Relaxed structures: F-43m ZnS(110) on I-42d AgAlS2(101)

5 cells of ZnS(110) on 3 of AgAlS2(101), with [1-12] along [11-1]; the film is strained by +3.4% and −4.5% in the plane and +1.4% along its normal. The learned potential PET-MAD placed the film on the substrate, for up to three pairs of terminations. DFT then relaxed up to 6 Å on each side of the interface, with the rest of the substrate held and the rest of the film rigid, and the same atoms of each slab alone.

The interface (24 Ag, 24 Al, 98 S and 50 Zn atoms), relaxed in r2SCAN+rVV10:
196
Lattice="-2.8537 5.8781 0 -14.2687 -5.8781 0 0 0 51.2" pbc="T T F"
S -12.265 -3.302 6.762
S -9.411 2.576 6.762
S -3.704 2.576 6.762
Ag -14.07 -4.724 7.239
Ag -11.216 1.154 7.239
Ag -5.509 1.154 7.239
Ag -13.97 -1.991 8.02
Ag -8.263 -1.991 8.02
Ag -5.409 3.887 8.02
S -12.967 0.287 8.568
S -7.259 0.287 8.568
S -1.552 0.287 8.568
Al -11.491 -3.77 8.78
Al -8.637 2.108 8.78
Al -2.93 2.108 8.78
S -15.969 -1.994 9.507
S -10.261 -1.994 9.507
S -7.407 3.885 9.507
Al -11.41 -0.16 10.158
Al -5.703 -0.16 10.158
Al -2.849 5.718 10.158
S -12.834 -4.343 10.544
S -9.981 1.535 10.544
S -4.273 1.535 10.544
Ag -14.29 -2.425 11.381
Ag -8.582 -2.425 11.381
Ag -5.729 3.453 11.381
S -12.59 -0.619 12.016
S -6.883 -0.619 12.016
S -4.029 5.259 12.016
Ag -11.415 -4.681 12.64
Ag -8.561 1.197 12.64
Ag -2.854 1.197 12.64
S -15.696 -2.743 13.484
S -9.988 -2.743 13.484
S -7.134 3.135 13.484
Al -11.415 -1.049 13.887
Al -5.707 -1.049 13.887
Al -2.854 4.829 13.887
S -13.094 -5.112 14.511
S -10.24 0.767 14.511
S -4.532 0.767 14.511
Al -14.269 -3.296 15.135
Al -8.561 -3.296 15.135
Al -5.707 2.582 15.135
S -12.842 -1.602 15.539
S -7.134 -1.602 15.539
S -4.281 4.276 15.539
Ag -14.269 0.336 16.382
Ag -8.561 0.336 16.382
Ag -2.854 0.336 16.382
S -9.736 -3.726 17.006
S -6.883 2.152 17.006
S -1.175 2.152 17.006
Ag -11.415 -1.91 17.63
Ag -5.707 -1.91 17.63
Ag -2.854 3.968 17.63
S -15.696 0.028 18.473
S -9.988 0.028 18.473
S -4.281 0.028 18.473
Al -14.269 -4.156 18.877
Al -11.415 1.722 18.877
Al -5.707 1.722 18.877
S -13.094 -2.341 19.501
S -7.386 -2.341 19.501
S -4.532 3.538 19.501
Al -14.269 -0.525 20.125
Al -8.561 -0.525 20.125
Al -2.854 -0.525 20.125
S -12.797 1.124 20.516
S -7.052 1.108 20.615
S -1.387 1.114 20.551
Ag -11.303 -2.781 21.23
Ag -8.338 3.196 21.208
Ag -2.857 3 21.314
S -15.545 -0.985 21.894
S -9.751 -0.97 21.993
S -4.018 -0.758 22.072
Ag -11.243 0.995 22.564
Ag -14.49 -5.162 22.81
Ag -5.874 0.899 23.067
S -12.852 -3.266 23.169
S -9.847 2.919 23.31
Al -14.121 -1.463 23.55
S -4.191 2.942 23.497
Al -8.706 -1.611 23.879
Al -5.665 4.607 23.904
S -13.031 0.333 24.161
S -7.734 0.252 24.808
S -1.822 0.64 24.816
Al -11.58 -3.974 24.87
Al -8.665 2.329 25.107
Al -2.767 2.745 25.231
S -15.297 -1.732 25.395
S -9.997 -2.505 25.476
S -6.988 3.754 25.471
S -12.965 -4.177 26.785
Zn -0.66 0.31 26.865
Zn -13.518 -1.811 27.043
Zn -6.993 -0.56 27.012
S -5.076 0.655 26.958
S -9.764 2.901 27.02
S -11.722 -0.387 27.068
Zn -11.882 1.873 27.064
S -3.637 3.819 27.087
Zn -5.725 2.798 27.211
S -8.36 -0.044 28.845
S -1.894 1.031 28.792
Zn -11.982 -4.763 28.895
Zn -10.508 -1.061 28.859
Zn -4.042 0.033 28.884
S -10.133 -3.383 28.999
S -14.691 -1.236 28.962
Zn -8.634 2.257 28.995
Zn -2.319 3.322 28.978
S -6.739 3.571 29.081
S -13.192 -4.147 30.813
Zn -7.222 -0.621 30.816
S -5.202 0.573 30.84
Zn -11.816 1.75 30.846
S -3.499 4.042 30.843
Zn -13.476 -1.815 30.861
S -11.524 -0.556 30.89
Zn -0.899 0.504 30.852
S -9.815 2.924 30.862
Zn -5.498 2.87 30.888
Zn -12.066 -4.748 32.775
S -10.073 -3.547 32.774
S -14.639 -1.196 32.774
Zn -10.354 -1.221 32.775
S -8.361 -0.021 32.774
Zn -4.076 -0.045 32.775
S -2.083 1.155 32.774
Zn -8.642 2.306 32.775
S -6.649 3.506 32.774
Zn -2.363 3.482 32.775
S -13.212 -4.135 34.7
Zn -13.493 -1.809 34.7
S -11.5 -0.608 34.7
Zn -7.215 -0.633 34.7
Zn -0.937 0.542 34.7
S -5.222 0.567 34.7
Zn -11.781 1.718 34.7
S -9.788 2.918 34.7
Zn -5.503 2.894 34.7
S -3.51 4.094 34.7
Zn -12.066 -4.748 36.626
S -10.073 -3.547 36.625
S -14.639 -1.196 36.625
Zn -10.354 -1.221 36.626
S -8.361 -0.021 36.625
Zn -4.076 -0.045 36.626
S -2.083 1.155 36.625
Zn -8.642 2.306 36.626
S -6.649 3.506 36.625
Zn -2.363 3.482 36.626
S -13.212 -4.135 38.551
Zn -13.493 -1.809 38.551
S -11.5 -0.608 38.551
Zn -7.215 -0.633 38.551
Zn -0.937 0.542 38.551
S -5.222 0.567 38.551
Zn -11.781 1.718 38.551
S -9.788 2.918 38.551
Zn -5.503 2.894 38.551
S -3.51 4.094 38.551
Zn -12.058 -4.757 40.451
S -10.057 -3.558 40.495
S -14.623 -1.206 40.495
Zn -10.345 -1.23 40.451
Zn -4.067 -0.055 40.451
S -8.345 -0.031 40.495
S -2.067 1.145 40.495
Zn -8.633 2.297 40.451
S -6.633 3.496 40.495
Zn -2.355 3.472 40.451
S -13.213 -4.138 42.378
S -11.501 -0.611 42.378
S -5.222 0.564 42.378
S -9.788 2.915 42.378
S -3.51 4.091 42.378
Zn -13.498 -1.809 42.473
Zn -7.22 -0.633 42.473
Zn -0.941 0.543 42.473
Zn -11.786 1.718 42.473
Zn -5.507 2.894 42.473
Zn -10.02 -1.411 43.912
Zn -3.741 -0.235 43.912
Zn -14.586 0.941 43.912
Zn -8.307 2.116 43.912
Zn -2.029 3.292 43.912
S -9.985 -3.606 44.451
S -14.55 -1.255 44.451
S -8.272 -0.08 44.451
S -1.994 1.096 44.451
S -6.56 3.447 44.451

The strained slab of F-43m ZnS(110) alone (50 S and 50 Zn atoms), relaxed in r2SCAN+rVV10:
100
Lattice="-2.8537 5.8781 0 -14.2687 -5.8781 0 0 0 30.72" pbc="T T F"
S -13.129 -4.19 6.572
S -11.417 -0.661 6.571
S -5.139 0.514 6.571
S -9.704 2.866 6.572
S -3.427 4.04 6.571
Zn -13.162 -1.994 7.11
Zn -6.885 -0.817 7.109
Zn -0.606 0.357 7.109
Zn -11.45 1.533 7.11
Zn -5.174 2.71 7.11
Zn -12.073 -4.744 8.548
Zn -10.362 -1.217 8.547
Zn -4.083 -0.042 8.547
Zn -8.648 2.309 8.548
Zn -2.371 3.485 8.547
S -10.075 -3.547 8.648
S -14.642 -1.195 8.648
S -8.363 -0.021 8.649
S -2.085 1.155 8.648
S -6.65 3.506 8.649
S -13.198 -4.147 10.532
S -11.487 -0.619 10.532
S -5.209 0.556 10.531
S -9.774 2.907 10.532
S -3.495 4.083 10.532
Zn -13.484 -1.821 10.572
Zn -7.206 -0.645 10.572
Zn -0.927 0.531 10.572
Zn -11.771 1.707 10.572
Zn -5.493 2.882 10.572
Zn -12.069 -4.753 12.473
S -10.075 -3.552 12.473
S -14.641 -1.201 12.473
Zn -10.356 -1.226 12.473
Zn -4.078 -0.05 12.473
S -8.363 -0.025 12.473
S -2.085 1.15 12.473
Zn -8.644 2.301 12.473
S -6.651 3.501 12.473
Zn -2.366 3.477 12.473
S -13.215 -4.14 14.399
Zn -13.495 -1.814 14.399
S -11.502 -0.613 14.399
Zn -7.217 -0.638 14.399
Zn -0.939 0.538 14.399
S -5.224 0.562 14.399
Zn -11.783 1.713 14.399
S -9.79 2.914 14.399
Zn -5.505 2.889 14.399
S -3.512 4.089 14.399
Zn -12.069 -4.753 16.325
S -10.075 -3.552 16.324
S -14.641 -1.201 16.324
Zn -10.356 -1.226 16.325
Zn -4.078 -0.05 16.325
S -8.363 -0.025 16.324
S -2.085 1.15 16.324
Zn -8.644 2.301 16.325
S -6.651 3.501 16.324
Zn -2.366 3.477 16.325
S -13.215 -4.14 18.25
Zn -13.495 -1.814 18.25
S -11.502 -0.613 18.25
Zn -7.217 -0.638 18.25
Zn -0.939 0.538 18.25
S -5.224 0.562 18.25
Zn -11.783 1.713 18.25
S -9.79 2.914 18.25
Zn -5.505 2.889 18.25
S -3.512 4.089 18.25
Zn -12.06 -4.762 20.149
Zn -10.348 -1.235 20.149
Zn -4.07 -0.059 20.149
Zn -8.636 2.292 20.149
Zn -2.357 3.467 20.149
S -10.06 -3.563 20.194
S -14.626 -1.211 20.194
S -8.348 -0.036 20.194
S -2.069 1.14 20.194
S -6.635 3.491 20.194
S -13.215 -4.143 22.076
S -11.503 -0.616 22.076
S -5.225 0.559 22.076
S -9.791 2.91 22.076
S -3.513 4.086 22.076
Zn -13.5 -1.814 22.172
Zn -7.222 -0.638 22.172
Zn -0.944 0.538 22.172
Zn -11.788 1.713 22.172
Zn -5.51 2.889 22.172
Zn -10.022 -1.415 23.61
Zn -3.744 -0.24 23.61
Zn -14.588 0.936 23.61
Zn -8.31 2.111 23.61
Zn -2.032 3.287 23.61
S -9.987 -3.611 24.149
S -14.553 -1.26 24.149
S -8.275 -0.085 24.149
S -1.996 1.091 24.149
S -6.562 3.442 24.149

The interface (24 Ag, 24 Al, 98 S and 50 Zn atoms), relaxed in r2SCAN+rVV10:
196
Lattice="-2.8537 5.8781 0 -14.2687 -5.8781 0 0 0 51.2" pbc="T T F"
S -12.908 0.353 6.615
S -7.201 0.353 6.615
S -1.493 0.353 6.615
S -15.891 -1.905 7.416
S -10.184 -1.905 7.416
S -7.33 3.973 7.416
Al -11.052 -3.907 7.63
Al -8.199 1.971 7.63
Al -2.491 1.971 7.63
Al -11.438 -0.205 8.165
Al -5.731 -0.205 8.165
Al -2.877 5.673 8.165
S -12.953 -4.277 8.686
S -10.099 1.601 8.686
S -4.392 1.601 8.686
Ag -14.404 -2.293 9.426
Ag -8.697 -2.293 9.426
Ag -5.843 3.585 9.426
S -12.578 -0.624 10.094
S -6.87 -0.624 10.094
S -4.016 5.254 10.094
Ag -11.41 -4.684 10.674
Ag -8.556 1.194 10.674
Ag -2.849 1.194 10.674
S -15.696 -2.743 11.563
S -9.988 -2.743 11.563
S -7.134 3.135 11.563
Al -11.415 -1.049 11.967
Al -5.707 -1.049 11.967
Al -2.854 4.829 11.967
S -13.094 -5.112 12.591
S -10.24 0.767 12.591
S -4.532 0.767 12.591
Al -14.269 -3.296 13.215
Al -8.561 -3.296 13.215
Al -5.707 2.582 13.215
S -12.842 -1.602 13.618
S -7.134 -1.602 13.618
S -4.281 4.276 13.618
Ag -14.269 0.336 14.462
Ag -8.561 0.336 14.462
Ag -2.854 0.336 14.462
S -9.736 -3.726 15.086
S -6.883 2.152 15.086
S -1.175 2.152 15.086
Ag -11.415 -1.91 15.71
Ag -5.707 -1.91 15.71
Ag -2.854 3.968 15.71
S -15.696 0.028 16.553
S -9.988 0.028 16.553
S -4.281 0.028 16.553
Al -14.269 -4.156 16.957
Al -11.415 1.722 16.957
Al -5.707 1.722 16.957
S -13.094 -2.341 17.581
S -7.386 -2.341 17.581
S -4.532 3.538 17.581
Al -14.269 -0.525 18.204
Al -8.561 -0.525 18.204
Al -2.854 -0.525 18.204
S -12.842 1.169 18.608
S -7.134 1.169 18.608
S -1.427 1.169 18.608
Ag -11.415 -2.771 19.452
Ag -8.561 3.107 19.452
Ag -2.854 3.107 19.452
S -15.444 -0.955 20.076
S -9.736 -0.955 20.076
S -4.029 -0.955 20.076
Ag -14.299 -5.051 20.694
Ag -5.776 0.793 20.739
Ag -11.394 0.878 20.679
S -12.844 -3.151 21.543
S -4.334 2.762 21.507
S -10 2.811 21.577
Al -14.22 -1.399 21.912
Al -5.714 4.495 21.935
Al -8.643 -1.418 22.007
S -13.006 0.387 22.582
S -1.682 0.432 22.578
S -7.4 0.39 22.66
Al -2.83 2.309 23.132
Al -11.468 -3.776 23.245
Al -8.569 2.243 23.245
S -15.827 -1.75 23.424
S -10.228 -1.876 23.585
S -7.198 4.032 23.57
Ag -5.404 0.415 24.224
Ag -11.673 0.283 24.727
Ag -0.405 0.038 24.751
Ag -14.195 -2.737 24.935
S -12.549 -4.472 25.081
Ag -8.311 -2.25 25.072
S -9.621 1.727 25.112
S -3.76 2.054 25.139
Ag -5.315 3.995 25.237
S -1.829 0.017 27.044
Zn -14.763 0.316 27.109
S -12.643 1.214 27.067
Zn -8.587 1.371 27.145
Zn -2.366 2.333 27.068
S -14.852 -2.017 27.221
S -8.26 -0.948 27.196
S -6.584 2.489 27.163
Zn -9.941 -2.445 27.551
Zn -3.711 -1.18 27.62
S -13.15 -5.027 29.02
Zn -13.575 -2.734 28.995
S -11.472 -1.67 29.049
S -3.446 3.017 29.039
Zn -3.6 5.351 29.035
Zn -7.143 -1.63 29.084
S -5.165 -0.392 29.131
Zn -11.662 0.662 29.069
S -9.724 1.938 29.087
Zn -5.48 1.929 29.085
S -1.971 0.13 30.941
S -14.605 -2.157 31.001
Zn -10.305 -2.244 30.997
S -8.317 -1.019 30.996
Zn -3.975 -1.037 31.034
Zn -14.879 0.17 30.957
S -12.85 1.316 30.969
Zn -8.58 1.305 30.995
S -6.6 2.52 31.016
Zn -2.291 2.459 30.983
S -13.153 -5.132 32.909
Zn -13.434 -2.806 32.909
S -11.441 -1.606 32.909
Zn -7.155 -1.63 32.909
S -5.162 -0.43 32.909
Zn -11.721 0.721 32.909
S -9.728 1.921 32.909
Zn -5.443 1.897 32.909
S -3.45 3.097 32.909
Zn -3.731 5.423 32.909
S -14.58 -2.193 34.834
Zn -10.294 -2.218 34.835
S -8.302 -1.018 34.834
Zn -4.016 -1.042 34.835
Zn -14.861 0.133 34.835
S -2.023 0.158 34.834
S -12.868 1.334 34.834
Zn -8.582 1.309 34.835
S -6.589 2.509 34.834
Zn -2.304 2.485 34.835
S -13.153 -5.132 36.76
Zn -13.434 -2.806 36.76
S -11.441 -1.606 36.76
Zn -7.155 -1.63 36.76
S -5.162 -0.43 36.76
Zn -11.721 0.721 36.76
S -9.728 1.921 36.76
Zn -5.443 1.897 36.76
S -3.45 3.097 36.76
Zn -3.731 5.423 36.76
S -14.58 -2.193 38.685
Zn -10.294 -2.218 38.686
S -8.302 -1.018 38.685
Zn -4.016 -1.042 38.686
Zn -14.861 0.133 38.686
S -2.023 0.158 38.685
S -12.868 1.334 38.685
Zn -8.582 1.309 38.686
S -6.589 2.509 38.685
Zn -2.304 2.485 38.686
S -13.137 -5.143 40.63
Zn -13.425 -2.815 40.585
S -11.425 -1.616 40.63
Zn -7.147 -1.639 40.585
S -5.147 -0.44 40.63
Zn -11.713 0.712 40.585
S -9.713 1.911 40.63
Zn -5.435 1.887 40.585
S -3.434 3.087 40.63
Zn -3.723 5.414 40.585
S -14.58 -2.196 42.512
S -8.302 -1.021 42.512
S -2.024 0.155 42.512
S -12.868 1.33 42.512
S -6.59 2.506 42.512
Zn -10.299 -2.218 42.608
Zn -4.021 -1.042 42.608
Zn -14.865 0.133 42.608
Zn -8.587 1.309 42.608
Zn -2.309 2.485 42.608
Zn -13.099 -2.995 44.046
Zn -6.821 -1.82 44.046
Zn -11.387 0.531 44.046
Zn -5.109 1.707 44.046
Zn -3.397 5.234 44.046
S -13.064 -5.191 44.585
S -11.352 -1.665 44.585
S -5.074 -0.489 44.585
S -9.64 1.862 44.585
S -3.361 3.038 44.585
